Relaxed structures: P63/mmc AgCoO2(0001) on P63/mmc BN(0001)

6 cells of AgCoO2(0001) on 8 of BN(0001), with [1-100] along [11-20]; the film is strained by +1.3% and +1.3% in the plane and −0.2% along its normal. The learned potential PET-MAD placed the film on the substrate, for up to three pairs of terminations. DFT then relaxed up to 6 Å on each side of the interface, with the rest of the substrate held and the rest of the film rigid, and the same atoms of each slab alone.

The strained slab of P63/mmc AgCoO2(0001) alone (24 Ag, 24 Co and 48 O atoms), relaxed in r2SCAN+rVV10:
96
Lattice="5.0046 0 0 0 8.6682 0 0 0 38.4" pbc="T T F"
Ag 0.614 2.778 7.395
Ag 0.614 5.667 7.395
Ag 0.616 8.557 7.395
O 1.559 1.33 9.098
O 4.114 2.774 9.126
O 1.559 4.219 9.098
O 4.114 5.663 9.126
O 1.559 7.108 9.098
O 4.114 8.553 9.126
Co 2.423 2.774 10.03
Co 2.423 5.663 10.03
Co 2.423 8.553 10.03
Co 4.918 1.329 10.072
Co 4.918 4.219 10.072
Co 4.918 7.108 10.072
O 3.243 1.329 10.988
O 0.764 2.774 11.002
O 3.243 4.219 10.988
O 0.764 5.663 11.002
O 3.243 7.108 10.988
O 0.764 8.553 11.001
Ag 3.257 1.329 13.093
Ag 0.755 2.773 13.093
Ag 3.257 4.218 13.093
Ag 0.755 5.663 13.093
Ag 3.257 7.107 13.093
Ag 0.755 8.552 13.093
O 3.256 1.329 15.197
O 0.754 2.774 15.197
O 3.256 4.219 15.197
O 0.754 5.663 15.197
O 3.256 7.108 15.197
O 0.754 8.553 15.197
Co 4.925 1.33 16.146
Co 2.423 2.775 16.146
Co 4.925 4.219 16.146
Co 2.423 5.664 16.146
Co 4.925 7.109 16.146
Co 2.423 8.553 16.146
O 1.588 1.33 17.097
O 4.09 2.775 17.097
O 1.588 4.22 17.097
O 4.09 5.664 17.097
O 1.588 7.109 17.097
O 4.09 8.554 17.097
Ag 1.591 1.333 19.2
Ag 4.093 2.778 19.2
Ag 1.591 4.223 19.2
Ag 4.093 5.667 19.2
Ag 1.591 7.112 19.2
Ag 4.093 8.557 19.2
O 1.591 1.332 21.303
O 4.093 2.776 21.303
O 1.591 4.221 21.303
O 4.093 5.666 21.303
O 1.591 7.111 21.303
O 4.093 8.555 21.303
Co 4.926 1.331 22.254
Co 2.424 2.775 22.254
Co 4.926 4.22 22.254
Co 2.424 5.665 22.254
Co 4.926 7.109 22.254
Co 2.424 8.554 22.254
O 3.258 1.33 23.204
O 0.756 2.775 23.204
O 3.258 4.219 23.204
O 0.756 5.664 23.204
O 3.258 7.109 23.204
O 0.756 8.553 23.204
Ag 3.257 1.329 25.308
Ag 0.755 2.773 25.308
Ag 3.257 4.218 25.308
Ag 0.755 5.663 25.308
Ag 3.257 7.107 25.308
Ag 0.755 8.552 25.308
O 3.27 1.328 27.398
O 0.736 2.773 27.416
O 3.27 4.217 27.398
O 0.736 5.663 27.416
O 3.27 7.107 27.398
O 0.736 8.552 27.416
Co 2.416 2.774 28.31
Co 2.416 5.664 28.31
Co 2.416 8.553 28.31
Co 4.925 1.329 28.364
Co 4.925 4.218 28.364
Co 4.925 7.107 28.364
O 1.615 1.331 29.255
O 4.056 2.773 29.296
O 1.615 4.22 29.255
O 4.056 5.662 29.296
O 1.615 7.109 29.255
O 4.056 8.552 29.296
Ag 3.106 1.334 30.959
Ag 3.106 4.223 30.959
Ag 3.106 7.113 30.959
